Relaxed surfaces of HgCd4S5 (I-4)

Miller indices refer to the conventional cell with roughly a = 9.2 Å, c = 5.8 Å. A slab's termination, or an adsorbate's site, needn't be the most stable one. Unless it was free, the lattice is the bulk crystal's, which may come from another functional.

A (312) slab (20 Cd, 5 Hg and 25 S atoms), relaxed in r2SCAN+rVV10 with the first 10 atoms held:
50
Lattice="7.1214 0 0 2.3719 16.786 0 0 0 22.6279" pbc="T T F"
Hg 0 0 11.314
S 7.122 2.532 11.315
Cd 4.747 3.356 11.31
S 4.739 5.871 11.326
Cd 2.37 6.715 11.318
S 2.367 9.228 11.302
Cd 7.12 10.075 11.317
S 7.12 12.589 11.314
Cd 4.749 13.426 11.313
S 4.759 15.941 11.314
S 4.785 5.909 6.907
S 7.206 2.573 6.992
S 2.457 9.287 6.991
S 7.225 12.618 6.98
S 4.805 16.034 6.984
Cd 0.26 0.204 7.613
Cd 5.038 3.553 7.576
Cd 2.641 6.92 7.593
Cd 7.406 10.248 7.607
Hg 5.1 13.674 7.608
Cd 1.137 3.328 9.15
Hg 5.812 6.628 9.079
Cd 3.522 10.046 9.145
Cd 8.268 13.372 9.151
S 8.249 15.907 9.247
Cd 5.866 16.763 9.152
S 3.536 2.509 9.251
S 1.152 5.857 9.263
S 5.904 9.198 9.269
S 3.544 12.574 9.257
S 3.538 2.498 13.364
S 1.154 5.853 13.372
S 5.899 9.229 13.372
S 3.541 12.561 13.37
S 8.251 15.908 13.377
Cd 1.147 3.317 13.483
Cd 5.887 6.702 13.466
Hg 3.431 9.989 13.547
Cd 8.268 13.374 13.477
Cd 5.867 16.757 13.494
Cd 0.273 0.181 15.02
Hg 5.09 3.606 15.004
Cd 2.645 6.909 15.04
Cd 5.042 13.627 15.034
Cd 7.385 10.282 15.05
S 7.217 2.552 15.641
S 4.831 5.968 15.64
S 7.21 12.652 15.646
S 4.809 15.993 15.642
S 2.408 9.263 15.721

A (120) slab (20 Cd, 5 Hg and 25 S atoms), relaxed in r2SCAN+rVV10:
50
Lattice="5.8158 0 0 0 20.5569 0 0 0 22.6256" pbc="T T F"
S 1.414 12.306 6.95
S 1.461 20.554 6.918
S 1.416 4.1 6.991
S 1.419 8.21 6.976
S 1.399 16.497 6.978
Cd 2.636 2.06 7.587
Cd 2.61 6.157 7.596
Cd 2.619 10.261 7.583
Hg 2.529 14.401 7.581
Cd 2.658 18.508 7.608
Cd 0.134 8.216 9.138
Cd 0.106 12.342 9.109
Hg 0.26 20.554 9.116
Cd 0.121 4.089 9.15
S 4.473 6.158 9.234
S 4.466 10.272 9.232
S 4.457 14.403 9.207
Cd 0.12 16.463 9.155
S 4.466 2.028 9.254
S 4.469 18.526 9.282
Cd 3.019 2.046 11.321
S 1.496 4.083 11.316
Hg 2.985 6.167 11.313
S 1.496 8.251 11.31
Cd 3.019 10.288 11.305
S 1.516 12.337 11.258
Cd 3.01 14.393 11.277
S 1.51 16.446 11.313
Cd 3.01 18.498 11.349
S 1.516 20.554 11.368
S 4.469 14.365 13.343
S 4.466 2.062 13.394
S 4.473 6.176 13.392
S 4.466 10.306 13.371
S 4.457 18.488 13.418
Cd 0.134 4.118 13.487
Cd 0.121 8.245 13.475
Hg 0.26 12.337 13.51
Cd 0.12 16.428 13.471
Cd 0.106 20.549 13.516
Cd 2.619 2.073 15.043
Cd 2.61 6.177 15.03
Cd 2.636 10.275 15.039
Cd 2.658 14.383 15.018
Hg 2.529 18.49 15.045
S 1.419 4.124 15.65
S 1.416 8.234 15.634
S 1.399 16.394 15.647
S 1.414 0.028 15.676
S 1.461 12.337 15.708

A (130) slab (32 Cd, 8 Hg and 40 S atoms), relaxed in r2SCAN+rVV10 with the first 30 atoms held:
80
Lattice="11.6315 0 0 2.9079 14.5359 0 0 0 26.0087" pbc="T T F"
S 7.279 11.92 10.958
S 13.094 11.92 10.958
Cd 2.904 13.957 11.259
Cd 8.72 13.957 11.259
S 4.362 1.454 11.551
S 10.178 1.454 11.551
Cd 5.812 3.486 11.842
Cd 11.628 3.486 11.842
S 4.371 5.523 12.144
S 10.187 5.523 12.144
Cd 5.82 7.56 12.425
Cd 11.635 7.56 12.425
S 4.353 9.582 12.713
S 10.169 9.582 12.713
Hg 5.816 11.629 13.004
Hg 11.632 11.629 13.004
S 4.353 13.675 13.296
S 10.169 13.675 13.296
Cd 2.912 1.162 13.584
Cd 8.728 1.162 13.584
S 1.463 3.199 13.865
S 7.279 3.199 13.865
Cd 2.904 5.235 14.166
Cd 8.72 5.235 14.166
S 1.454 7.268 14.458
S 7.27 7.268 14.458
Cd 2.904 9.301 14.75
Cd 8.72 9.301 14.75
S 7.279 11.337 15.051
S 13.094 11.337 15.051
S 4.292 1.899 7.11
S 10.006 2.098 7.327
S 4.238 6.062 7.751
S 10.049 6.174 7.795
Cd 5.377 3.846 7.958
Hg 11.671 0.693 8.094
Cd 11.263 4.11 8.221
S 4.123 10.037 8.383
S 10.066 10.168 8.449
Cd 5.42 7.942 8.739
Cd 11.286 8.067 8.781
S 9.981 14.242 9.096
Cd 3.298 1.688 9.272
Cd 5.525 11.752 9.264
S 4.594 14.118 9.329
Cd 11.182 12.153 9.354
Cd 8.571 1.636 9.494
S 7.211 3.774 9.74
S 1.48 3.6 9.785
Hg 3.053 5.641 9.909
Hg 8.788 5.757 9.954
S 13.127 7.739 10.393
S 7.271 7.846 10.374
Cd 2.89 9.832 10.604
Cd 8.777 9.871 10.581
Cd 2.913 13.395 15.41
Cd 8.754 13.417 15.422
S 4.376 0.94 15.636
S 10.205 0.918 15.616
Hg 11.697 3.015 16.047
Hg 5.952 3.033 16.105
S 4.393 5.093 16.219
S 10.107 4.973 16.276
Cd 11.476 7.105 16.516
Cd 11.17 11.127 16.648
Cd 6.209 7.004 16.735
S 4.609 9.126 16.671
Cd 5.537 11.486 16.757
S 9.977 9.033 16.914
Cd 8.358 0.68 17.249
Cd 2.526 0.753 17.25
S 10.047 13.103 17.55
S 4.138 13.207 17.637
Cd 2.542 4.66 17.797
Hg 2.951 8.052 17.919
Cd 8.263 4.819 18.056
S 1.288 2.62 18.243
S 7.175 2.581 18.23
S 12.908 6.663 18.692
S 7.185 6.772 18.901

A (110) slab (16 Cd, 4 Hg and 20 S atoms), relaxed in r2SCAN+rVV10:
40
Lattice="5.8158 0 0 0 13.0013 0 0 0 27.3813" pbc="T T F"
S 1.105 4.417 7.36
S 4.257 11.017 7.652
Hg 0.084 12.565 8.198
Cd 2.781 3.471 8.655
S 4.151 7.069 8.862
Cd 5.418 9.117 8.871
S 1.754 0.855 9.185
Cd 0.087 5.334 9.378
Cd 2.988 11.698 9.81
S 4.454 3.325 10.404
S 1.488 9.743 10.391
Cd 2.98 7.672 10.967
Cd 0.069 1.363 11.095
S 1.418 5.802 11.582
S 4.461 12.363 11.748
Cd 2.948 3.935 12.344
Cd 0.109 10.401 12.431
S 4.388 8.456 12.953
S 1.497 1.977 13.061
Hg 0.075 6.479 13.609
Hg 2.983 0.022 13.772
S 4.405 4.523 14.32
S 1.48 11.046 14.429
Cd 3.017 9.101 14.95
Cd 0.041 2.565 15.037
S 1.553 7.139 15.633
S 4.326 0.699 15.799
Cd 2.977 5.137 16.286
Cd 0.072 11.83 16.414
S 1.547 3.176 16.978
S 4.396 9.759 16.99
Cd 0.08 7.804 17.571
Cd 2.995 1.167 18.003
S 4.662 5.645 18.196
Cd 2.51 10.385 18.51
S 1.243 12.433 18.52
Cd 5.689 3.03 18.727
Hg 2.992 6.937 19.183
S 1.349 8.485 19.729
S 4.013 2.084 20.021

A (130) slab (32 Cd, 8 Hg and 40 S atoms), relaxed in r2SCAN+rVV10:
80
Lattice="5.8158 0 0 0 29.0719 0 0 0 26.0087" pbc="T T F"
S 1.511 16.363 7.157
S 4.334 1.937 7.388
S 4.417 6.094 7.647
S 1.314 20.605 7.727
Cd 2.432 18.369 8.025
Cd 5.538 4.024 8.21
S 4.4 10.176 8.19
Hg 0.13 0.518 8.28
S 1.265 24.586 8.534
Cd 5.582 8.104 8.592
S 4.179 14.229 8.794
Cd 2.498 22.388 8.835
Cd 5.772 16.173 9.003
Cd 5.509 12.243 9.08
Cd 3.093 1.695 9.646
Cd 2.751 26.066 9.616
S 1.781 28.552 9.559
S 1.585 3.705 9.819
Hg 3.103 5.862 9.775
S 4.273 18.196 9.76
Hg 0.016 20.136 9.809
S 1.598 7.835 10.252
Cd 3.052 9.962 10.285
S 4.322 22.29 10.479
S 1.608 11.975 10.684
Cd 0.032 24.241 10.741
Cd 2.975 14.228 10.932
S 4.505 26.403 11.226
S 1.319 16.044 11.328
Cd 0.151 28.41 11.648
S 4.564 1.452 11.664
Cd 2.835 18.023 11.844
Cd 0.212 3.515 11.984
S 4.517 5.53 11.976
S 1.333 20.062 12.077
Cd 0.142 7.607 12.321
S 4.524 9.662 12.393
Hg 0.088 11.946 12.647
Cd 2.915 21.95 12.587
S 1.393 24.03 12.865
S 4.301 13.763 13.144
Cd 0.007 15.843 13.421
Hg 2.996 25.847 13.362
S 1.616 28.131 13.615
Cd 3.05 1.114 13.687
S 4.241 17.731 13.931
S 1.609 3.191 14.033
Cd 3.12 5.207 14.025
Cd 5.743 19.77 14.165
S 1.656 7.27 14.344
Cd 3.059 9.384 14.361
S 4.227 21.75 14.681
S 1.597 11.391 14.783
Cd 0.067 23.566 15.077
Cd 2.94 13.552 15.268
S 4.516 25.818 15.324
S 1.414 15.503 15.53
Cd 0.144 27.832 15.723
S 4.506 0.887 15.757
Hg 0.195 2.859 16.233
S 4.493 5.017 16.189
Hg 2.924 17.658 16.2
S 1.365 19.598 16.249
Cd 0.185 7.027 16.362
S 4.689 9.242 16.449
Cd 5.659 11.727 16.393
Cd 2.601 25.55 16.929
Cd 2.864 21.621 17.006
Cd 5.406 15.405 17.174
S 1.271 23.564 17.215
Cd 2.674 0.618 17.417
S 4.172 13.207 17.474
Hg 3.038 8.203 17.728
Cd 2.631 4.697 17.799
S 1.492 27.618 17.818
Cd 5.34 19.425 17.984
S 4.222 17.189 18.282
S 1.509 2.628 18.362
S 1.426 6.784 18.621
S 4.419 21.43 18.852

A (312) slab (32 Cd, 8 Hg and 40 S atoms), relaxed in r2SCAN+rVV10 with the first 40 atoms held:
80
Lattice="7.1214 0 0 2.3719 16.786 0 0 0 28.7957" pbc="T T F"
Hg 0 0 11.314
S 7.122 2.532 11.315
Cd 4.747 3.356 11.31
S 4.739 5.871 11.326
Cd 2.37 6.715 11.318
S 2.367 9.228 11.302
Cd 7.12 10.075 11.317
S 7.12 12.589 11.314
Cd 4.749 13.426 11.313
S 4.759 15.941 11.314
Cd 3.557 0.001 13.373
S 3.554 2.514 13.358
Cd 1.186 3.361 13.373
S 1.186 5.875 13.37
Cd 5.936 6.712 13.369
S 5.947 9.227 13.37
Hg 3.559 10.072 13.37
S 3.559 12.604 13.371
Cd 8.307 13.428 13.366
S 8.299 15.943 13.382
S 7.134 2.513 15.426
Hg 4.747 3.358 15.426
S 4.747 5.89 15.427
Cd 2.373 6.714 15.422
S 2.364 9.229 15.438
Cd 7.116 10.073 15.429
S 7.113 12.586 15.414
Cd 4.746 13.433 15.429
S 4.745 15.947 15.426
Cd 2.374 16.784 15.425
Cd 3.56 0 17.478
S 3.552 2.515 17.494
Cd 1.182 3.359 17.485
S 1.179 5.872 17.47
Cd 5.933 6.719 17.485
S 5.933 9.233 17.482
Cd 3.562 10.07 17.481
S 3.572 12.585 17.482
Hg 8.306 13.43 17.482
S 8.306 15.962 17.483
S 4.784 5.909 6.905
S 7.2 2.572 6.992
S 2.451 9.285 6.982
S 7.219 12.616 6.978
S 4.806 16.031 6.983
Cd 0.262 0.204 7.614
Cd 5.033 3.554 7.579
Cd 2.638 6.919 7.588
Cd 7.401 10.245 7.605
Hg 5.093 13.671 7.613
Cd 1.131 3.329 9.148
Hg 5.805 6.625 9.08
Cd 3.512 10.036 9.139
Cd 8.263 13.369 9.147
S 8.251 15.905 9.248
Cd 5.865 16.759 9.15
S 3.532 2.508 9.254
S 1.151 5.86 9.263
S 5.9 9.199 9.271
S 3.54 12.569 9.262
S 7.084 2.498 19.536
S 4.711 5.866 19.534
S 2.347 9.204 19.535
S 7.066 12.554 19.548
S 4.72 15.927 19.53
Cd 4.689 3.336 19.643
Cd 7.072 10.019 19.648
Hg 2.242 6.631 19.716
Cd 4.677 13.397 19.661
Cd 9.448 16.745 19.651
Hg 3.898 0.242 21.174
Cd 1.453 3.55 21.207
Cd 6.195 6.921 21.213
Cd 3.847 10.27 21.199
Cd 8.581 13.615 21.19
S 3.634 2.604 21.816
S 6.013 9.289 21.813
S 3.622 12.636 21.812
S 8.403 15.986 21.813
S 1.22 5.906 21.889

A (120) slab (32 Cd, 8 Hg and 40 S atoms), relaxed in r2SCAN+rVV10 with the first 40 atoms held:
80
Lattice="5.8158 0 0 0 20.5569 0 0 0 28.7927" pbc="T T F"
S 1.463 0.001 11.324
Cd 2.912 2.057 11.315
S 1.445 4.1 11.314
Hg 2.908 6.167 11.313
S 1.445 8.234 11.312
Cd 2.912 10.277 11.311
S 1.463 12.333 11.301
Cd 2.904 14.392 11.312
S 1.454 16.446 11.313
Cd 2.904 18.499 11.314
Cd 5.812 0.002 13.367
S 4.362 2.056 13.369
Cd 5.812 4.109 13.37
S 4.371 6.168 13.38
Cd 0.004 8.224 13.371
S 4.353 10.267 13.369
Hg 0 12.334 13.369
S 4.353 14.401 13.368
Cd 0.004 16.444 13.366
S 4.371 18.5 13.357
S 1.445 0.011 15.423
Cd 2.912 2.054 15.422
S 1.463 4.111 15.413
Cd 2.904 6.169 15.423
S 1.454 8.223 15.424
Cd 2.904 10.276 15.425
S 1.463 12.335 15.436
Cd 2.912 14.391 15.426
S 1.445 16.434 15.425
Hg 2.908 18.501 15.424
Cd 0.004 0.001 17.482
S 4.353 2.044 17.481
Hg 0 4.111 17.48
S 4.353 6.179 17.479
Cd 0.004 8.222 17.478
S 4.371 10.278 17.468
Cd 5.812 12.336 17.479
S 4.362 14.39 17.48
Cd 5.812 16.444 17.481
S 4.371 18.502 17.491
S 1.409 0.001 6.9
S 1.36 4.103 6.989
S 1.368 8.22 6.986
S 1.348 12.315 6.98
S 1.348 16.478 6.984
Cd 2.581 2.062 7.583
Cd 2.552 6.16 7.599
Cd 2.564 10.274 7.599
Hg 2.494 14.396 7.622
Cd 2.591 18.505 7.593
Hg 0.175 0.005 9.078
Cd 0.063 4.094 9.146
Cd 0.071 8.223 9.141
Cd 0.058 12.34 9.146
S 4.415 6.162 9.238
Cd 0.056 16.457 9.151
S 4.399 2.039 9.263
S 4.402 10.277 9.261
S 4.399 14.397 9.263
S 4.404 18.522 9.269
S 1.494 0.001 19.532
S 1.491 8.239 19.53
S 1.497 12.314 19.523
S 1.491 16.439 19.53
S 1.507 4.116 19.554
Cd 2.971 6.185 19.647
Cd 2.964 14.378 19.642
Cd 2.966 18.495 19.647
Cd 2.979 2.055 19.652
Hg 3.083 10.274 19.715
Cd 5.472 0.005 21.194
Cd 5.46 4.119 21.194
Cd 5.489 8.216 21.21
Cd 5.499 12.33 21.2
Hg 5.402 16.439 21.171
S 4.276 2.058 21.806
S 4.267 6.175 21.804
S 4.256 14.357 21.808
S 4.256 18.52 21.813
S 4.317 10.278 21.893
